Relaxed crystal structures

MgSn4Se5 (R-3m), relaxed in r2SCAN+rVV10:
{"group": "R-3m", "cell": {"a": 4.165, "c": 51.302}, "sites": [["Mg", "3a", 0, 0, 0], ["Sn", "6c", 0, 0, 0.2009], ["Sn", "6c", 0, 0, 0.3973], ["Se", "6c", 0, 0, 0.0981], ["Se", "6c", 0, 0, 0.305], ["Se", "3b", 0, 0, 0.5]]}

MgSn4Se5 (C2/m), relaxed in r2SCAN+rVV10:
{"group": "C2/m", "cell": {"a": 13.884, "b": 4.172, "c": 10.273, "beta": 119.6}, "sites": [["Mg", "2a", 0, 0, 0], ["Sn", "4i", 0.4038, 0, 0.6095], ["Sn", "4i", 0.7963, 0, 0.1962], ["Se", "4i", 0.1906, 0, 0.2786], ["Se", "4i", 0.5873, 0, 0.9051], ["Se", "2c", 0, 0, 0.5]]}

Pb4MgSe5 (C2/m), relaxed in r2SCAN+rVV10:
{"group": "C2/m", "cell": {"a": 14.161, "b": 4.237, "c": 10.468, "beta": 119.73}, "sites": [["Mg", "2a", 0, 0, 0], ["Pb", "4i", 0.3988, 0, 0.6043], ["Pb", "4i", 0.8006, 0, 0.1932], ["Se", "4i", 0.1899, 0, 0.2748], ["Se", "4i", 0.5845, 0, 0.9077], ["Se", "2c", 0, 0, 0.5]]}

Pb3MgSe4 (Cmmm), relaxed in r2SCAN+rVV10:
{"group": "Cmmm", "cell": {"a": 11.975, "b": 8.509, "c": 4.226}, "sites": [["Mg", "2a", 0, 0, 0], ["Pb", "2b", 0.5, 0, 0], ["Pb", "4f", 0.25, 0.25, 0.5], ["Se", "4g", 0.237, 0, 0], ["Se", "4j", 0, 0.2275, 0.5]]}

Pb3MgSe4 (R-3m), relaxed in r2SCAN+rVV10:
{"group": "R-3m", "cell": {"a": 4.209, "c": 41.9}, "sites": [["Mg", "3a", 0, 0, 0], ["Pb", "6c", 0, 0, 0.254], ["Pb", "3b", 0, 0, 0.5], ["Se", "6c", 0, 0, 0.1229], ["Se", "6c", 0, 0, 0.3676]]}

Pb2MgSe3 (P-3m1), relaxed in r2SCAN+rVV10:
{"group": "P-3m1", "cell": {"a": 4.165, "c": 10.411}, "sites": [["Mg", "1a", 0, 0, 0], ["Pb", "2d", "1/3", "2/3", 0.6776], ["Se", "2d", "1/3", "2/3", 0.139], ["Se", "1b", 0, 0, 0.5]]}

PbMgSe2 (R-3m), relaxed in r2SCAN+rVV10:
{"group": "R-3m", "cell": {"a": 4.077, "c": 40.993}, "sites": [["Mg", "6c", 0, 0, 0.3708], ["Pb", "6c", 0, 0, 0.1205], ["Se", "3a", 0, 0, 0], ["Se", "6c", 0, 0, 0.2603], ["Se", "3b", 0, 0, 0.5]]}

Pb3Mg2Se5 (R-3m), relaxed in r2SCAN+rVV10:
{"group": "R-3m", "cell": {"a": 4.129, "c": 51.769}, "sites": [["Pb", "3a", 0, 0, 0], ["Pb", "6c", 0, 0, 0.2027], ["Mg", "6c", 0, 0, 0.3986], ["Se", "6c", 0, 0, 0.0934], ["Se", "6c", 0, 0, 0.2962], ["Se", "3b", 0, 0, 0.5]]}

Pb2MgSe3 (P21/m), relaxed in r2SCAN+rVV10:
{"group": "P2_1/m", "cell": {"a": 7.327, "b": 4.168, "c": 10.244, "beta": 90.73}, "sites": [["Mg", "2e", 0.9195, 0.25, 0.8387], ["Pb", "2e", 0.247, 0.25, 0.5018], ["Pb", "2e", 0.5867, 0.25, 0.1579], ["Se", "2e", 0.6064, 0.25, 0.6789], ["Se", "2e", 0.2156, 0.25, 0.0082], ["Se", "2e", 0.9359, 0.25, 0.3133]]}

Pb2MgSe3 (Pnma), relaxed in r2SCAN+rVV10:
{"group": "Pnma", "cell": {"a": 12.247, "b": 4.222, "c": 12.883}, "sites": [["Pb", "4c", 0.154, 0.25, 0.4898], ["Pb", "4c", 0.4867, 0.25, 0.669], ["Mg", "4c", 0.2566, 0.25, 0.2072], ["Se", "4c", 0.1237, 0.25, 0.0555], ["Se", "4c", 0.4464, 0.25, 0.1258], ["Se", "4c", 0.2899, 0.25, 0.8084]]}
